Relaxed structures from a DFT study of interstitial F in amorphous In-Ga-Zn oxide (In:Ga:Zn = 1:4:1)

They can include metastable forms and reference structures, such as a clean host or a free molecule. Learned potentials proposed many of the starting structures, and made any amorphous part.

A periodic cell (FGa48In12O102Zn12, charge -1), relaxed in r2SCAN:
175
Lattice="12.8 0 0 0 12.8 0 0 0 12.8" pbc="T T T"
O 8.525 0.02 0.093
O 7.467 4.577 0.171
O 5.468 0.094 0.259
O 0.028 3.948 0.285
Zn 11.955 5.707 0.269
O 2.704 5.95 0.313
O 11.134 10.744 0.327
O 4.92 3.916 0.396
O 8.469 9.91 0.356
O 11.779 1.266 0.609
Ga 5.372 1.987 0.551
O 9.587 2.961 0.613
Ga 1.634 10.677 0.674
In 6.985 11.423 0.652
Zn 1.727 7.614 0.837
Ga 2.652 0.82 1.147
O 10.304 5.584 1.184
Zn 1.457 4.641 1.326
O 10.799 8.356 1.291
Ga 4.323 8.866 1.344
Zn 8.779 1.359 1.413
O 7.89 6.871 1.462
Ga 9.831 9.981 1.619
O 2.923 11.86 1.577
O 6.83 2.177 1.733
In 4.246 5.397 1.732
O 2.551 9.187 1.706
O 0.383 6.47 1.77
O 5.717 10.022 1.795
Ga 7.087 4.073 1.95
O 4.093 1.669 1.994
O 4.994 7.282 1.959
O 1.463 1.905 2.061
Ga 10.104 3.995 2.053
Ga 9.602 7.138 2.069
Ga 12.443 1.796 2.241
O 0.611 11.095 2.359
Zn 6.774 8.007 2.492
O 7.158 12.099 2.66
O 11.621 3.337 2.908
O 2.645 4.456 2.871
O 8.813 8.841 2.925
O 10.123 11.291 2.907
O 8.565 4.12 3.066
O 5.709 4.622 3.056
In 5.665 0.9 3.246
O 9.446 1.213 3.255
Ga 11.891 11.44 3.333
Ga 2.237 11.523 3.262
Ga 12.409 6.989 3.355
O 12.099 0.555 3.564
Ga 6.066 10.657 3.644
O 10.569 6.633 3.675
In 2.685 2.421 3.856
O 0.143 8.647 3.91
Ga 8.525 12.506 3.989
O 6.174 8.842 4.133
O 4.877 11.976 4.177
O 2.163 0.234 4.396
Zn 8.387 2.735 4.424
O 3.152 7.366 4.43
Zn 12.407 4.144 4.457
Zn 2.343 5.597 4.508
O 2.811 10.289 4.471
O 4.678 2.376 4.605
Ga 1.925 8.698 4.55
O 7.242 1.119 4.656
O 0.386 5.91 4.69
Ga 8.784 9.394 4.671
Ga 10.88 1.193 4.822
Ga 5.258 4.265 4.847
O 7.71 10.931 4.859
O 12.57 11.155 5.031
O 1.097 3.057 5.069
O 10.451 9.784 5.294
O 10.116 2.74 5.445
Ga 9.916 6.724 5.419
In 5.006 7.84 5.502
O 5.936 5.959 5.573
Ga 0.752 12.635 5.57
O 9.714 12.738 5.598
O 3.562 4.59 5.7
O 8.443 7.802 5.659
Ga 12.178 9.271 5.664
O 6.817 3.555 5.769
In 3.711 11.521 6.033
O 9.134 5.197 6.112
O 12.395 1.114 6.208
In 6.035 1.608 6.324
O 11.389 7.418 6.296
O 1.112 8.777 6.266
O 5.396 10.228 6.332
O 11.949 4.404 6.535
Ga 7.309 5.2 6.522
Ga 0.295 2.802 6.785
Ga 12.652 6.151 6.814
Zn 10.308 11.053 6.831
O 4.355 0.492 6.93
Ga 7.029 11.023 6.857
O 1.707 11.771 6.881
Ga 10.059 3.756 6.993
O 7.307 0.017 7.195
O 1.665 6.208 7.243
O 3.773 8.252 7.157
Ga 9.032 0.663 7.27
O 8.588 10.043 7.26
Ga 2.935 4.804 7.425
Ga 8.009 8.318 7.456
O 11.919 10.022 7.638
O 6.263 7.896 7.7
Ga 2.063 8.002 7.666
O 8.765 2.418 7.837
O 1.739 3.368 7.874
Ga 4.987 9.409 8.122
Ga 0.864 10.751 8.163
F 3.658 10.813 8.246
O 10.28 12.514 8.194
O 11.825 2.502 8.334
O 5.816 2.213 8.401
O 7.286 5.368 8.36
O 10.148 4.739 8.614
O 9.19 7.485 8.588
O 6.413 10.555 8.646
Ga 4.444 0.908 8.689
O 12.373 6.946 8.65
O 3.97 5.316 8.808
In 11.01 8.483 8.761
Zn 5.601 6.344 8.871
O 1.54 9.231 8.981
In 11.834 0.591 9.239
Ga 7.447 2.291 9.272
Ga 8.801 5.799 9.34
Ga 11.437 3.869 9.536
O 0.543 12.015 9.461
O 2.941 1.551 9.562
Ga 1.501 3.07 9.72
O 4.59 8.609 9.785
O 0.276 4.572 9.942
Ga 6.763 11.764 9.935
O 7.833 0.621 9.985
O 5.085 12.671 10.056
Ga 0.418 6.404 10.191
O 2.122 7.037 10.38
O 8.463 11.074 10.521
O 7.743 3.501 10.614
O 0.383 1.859 10.688
O 10.441 9.038 10.722
In 2.692 9.087 10.793
Zn 1.693 12.638 10.906
O 2.674 3.771 11.01
O 5.597 5.75 10.961
O 10.888 0.165 11.091
Ga 3.703 2.282 11.099
O 10.718 3.281 11.106
In 3.511 5.691 11.069
O 9.081 5.753 11.151
O 7.38 8.205 11.221
Ga 5.688 8.931 11.227
Ga 9.083 12.703 11.167
O 5.491 2.351 11.406
Ga 8.747 9.486 11.362
O 2.953 11.064 11.529
O 12.239 6.903 11.639
O 5.976 10.77 11.559
Ga 6.171 4.127 11.655
Ga 4.484 12.06 11.728
Ga 9.086 3.978 11.905
Ga 12.139 2.576 12.103
O 3.04 0.92 12.154
O 4.255 8.531 12.316
In 11.798 8.86 12.311
Zn 7.767 6.616 12.373
O 1.073 9.166 12.385
O 0.78 12.125 12.573
Ga 11.782 12.348 12.624

A periodic cell (FGa48In12O102Zn12, charge -1), relaxed in HSE06:
175
Lattice="12.8 0 0 0 12.8 0 0 0 12.8" pbc="T T T"
O 8.5 0.028 0.085
O 5.449 0.08 0.249
O 7.483 4.575 0.167
O 0.031 3.953 0.283
Zn 11.953 5.712 0.279
O 2.727 5.943 0.311
O 11.138 10.745 0.327
O 8.468 9.941 0.362
O 4.979 3.92 0.454
O 11.805 1.265 0.595
Ga 5.365 1.969 0.557
O 9.592 2.955 0.599
Ga 1.588 10.651 0.734
In 6.972 11.432 0.66
Zn 1.734 7.605 0.824
Ga 2.65 0.805 1.143
O 10.307 5.587 1.2
Zn 1.466 4.657 1.315
O 10.788 8.361 1.281
Ga 4.322 8.873 1.342
Zn 8.76 1.365 1.41
O 7.901 6.893 1.453
Ga 9.83 9.983 1.62
O 2.896 11.849 1.583
O 6.816 2.161 1.739
In 4.253 5.402 1.74
O 2.55 9.174 1.712
O 0.386 6.479 1.771
O 5.716 10.023 1.799
Ga 7.053 4.057 1.934
O 4.987 7.285 1.944
O 4.091 1.645 1.989
Ga 10.091 3.991 2.04
O 1.465 1.887 2.069
Ga 9.604 7.144 2.072
Ga 12.443 1.795 2.236
O 0.606 11.081 2.395
Zn 6.767 8.009 2.489
O 7.138 12.105 2.664
O 11.611 3.33 2.899
O 2.653 4.455 2.865
O 8.817 8.841 2.93
O 10.129 11.274 2.915
O 8.546 4.096 3.037
O 5.71 4.637 3.069
In 5.648 0.896 3.257
O 9.428 1.201 3.255
Ga 2.239 11.537 3.28
Ga 12.415 6.986 3.361
Ga 11.883 11.444 3.355
O 12.076 0.556 3.55
Ga 6.059 10.655 3.647
O 10.573 6.647 3.675
In 2.676 2.422 3.851
O 0.148 8.637 3.926
Ga 8.503 12.513 3.996
O 6.15 8.841 4.133
O 4.868 11.972 4.177
O 2.147 0.242 4.4
Zn 8.388 2.728 4.409
Zn 12.413 4.133 4.449
O 3.147 7.374 4.441
Zn 2.344 5.598 4.501
O 2.803 10.303 4.485
O 4.66 2.381 4.598
Ga 1.928 8.71 4.554
O 7.222 1.125 4.654
O 0.386 5.897 4.677
Ga 8.799 9.404 4.668
Ga 10.873 1.19 4.819
O 7.71 10.928 4.847
Ga 5.252 4.266 4.851
O 1.107 3.061 5.069
O 12.559 11.163 5.05
O 10.461 9.776 5.306
O 10.115 2.739 5.439
Ga 9.92 6.732 5.416
In 5.002 7.829 5.494
O 5.936 5.962 5.582
Ga 0.754 12.631 5.585
O 9.706 12.745 5.596
O 3.564 4.606 5.707
O 8.457 7.814 5.659
Ga 12.181 9.26 5.671
O 6.802 3.556 5.773
In 3.72 11.521 6.043
O 9.132 5.204 6.105
O 12.401 1.125 6.187
In 6.037 1.61 6.323
O 11.403 7.405 6.285
O 1.119 8.795 6.269
O 5.404 10.241 6.334
O 11.952 4.399 6.541
Ga 7.309 5.197 6.517
Ga 0.298 2.802 6.781
Ga 12.645 6.145 6.832
Zn 10.316 11.05 6.837
O 4.369 0.493 6.927
Ga 7.031 11.03 6.856
O 1.711 11.766 6.888
Ga 10.056 3.76 6.979
O 3.791 8.251 7.149
O 7.316 0.022 7.181
O 1.655 6.223 7.249
O 8.584 10.05 7.248
Ga 9.039 0.662 7.269
Ga 2.925 4.815 7.422
Ga 8.018 8.326 7.45
O 6.279 7.901 7.709
Ga 2.078 8.015 7.65
O 11.917 10.004 7.659
O 8.776 2.415 7.834
O 1.733 3.381 7.874
Ga 5.004 9.405 8.119
Ga 0.862 10.745 8.166
F 3.675 10.807 8.237
O 10.301 12.527 8.181
O 11.846 2.488 8.34
O 5.834 2.21 8.392
O 7.3 5.378 8.352
O 10.154 4.726 8.606
O 9.205 7.495 8.58
O 6.423 10.559 8.643
Ga 4.456 0.919 8.684
O 12.358 6.948 8.664
O 3.954 5.337 8.801
In 11.014 8.487 8.793
Zn 5.607 6.331 8.87
O 1.558 9.228 8.976
In 11.833 0.591 9.253
Ga 7.459 2.282 9.264
Ga 8.82 5.806 9.319
O 2.958 1.57 9.543
Ga 11.442 3.857 9.527
O 0.531 12.015 9.452
Ga 1.496 3.075 9.716
O 4.597 8.618 9.787
O 0.271 4.58 9.936
Ga 6.778 11.764 9.927
O 7.852 0.613 9.971
O 5.11 12.686 10.044
Ga 0.413 6.409 10.199
O 2.112 7.042 10.418
O 8.473 11.074 10.521
O 7.727 3.468 10.628
O 0.379 1.872 10.683
O 10.439 9.037 10.739
In 2.701 9.091 10.791
Zn 1.693 12.581 10.913
O 2.671 3.77 11.005
O 5.572 5.72 10.962
O 10.885 0.157 11.094
Ga 3.679 2.27 11.099
O 10.723 3.283 11.1
In 3.5 5.683 11.053
O 9.072 5.733 11.128
O 7.38 8.216 11.241
Ga 5.691 8.944 11.224
Ga 9.08 12.699 11.173
O 5.454 2.362 11.437
Ga 8.744 9.497 11.377
O 5.992 10.778 11.549
O 2.977 11.073 11.452
O 12.237 6.913 11.645
Ga 6.169 4.121 11.673
Ga 4.498 12.053 11.697
Ga 9.079 3.963 11.889
Ga 12.145 2.587 12.1
O 3.016 0.918 12.152
O 4.256 8.568 12.314
In 11.797 8.863 12.318
Zn 7.789 6.61 12.371
O 1.068 9.171 12.397
O 0.778 12.087 12.582
Ga 11.788 12.345 12.619
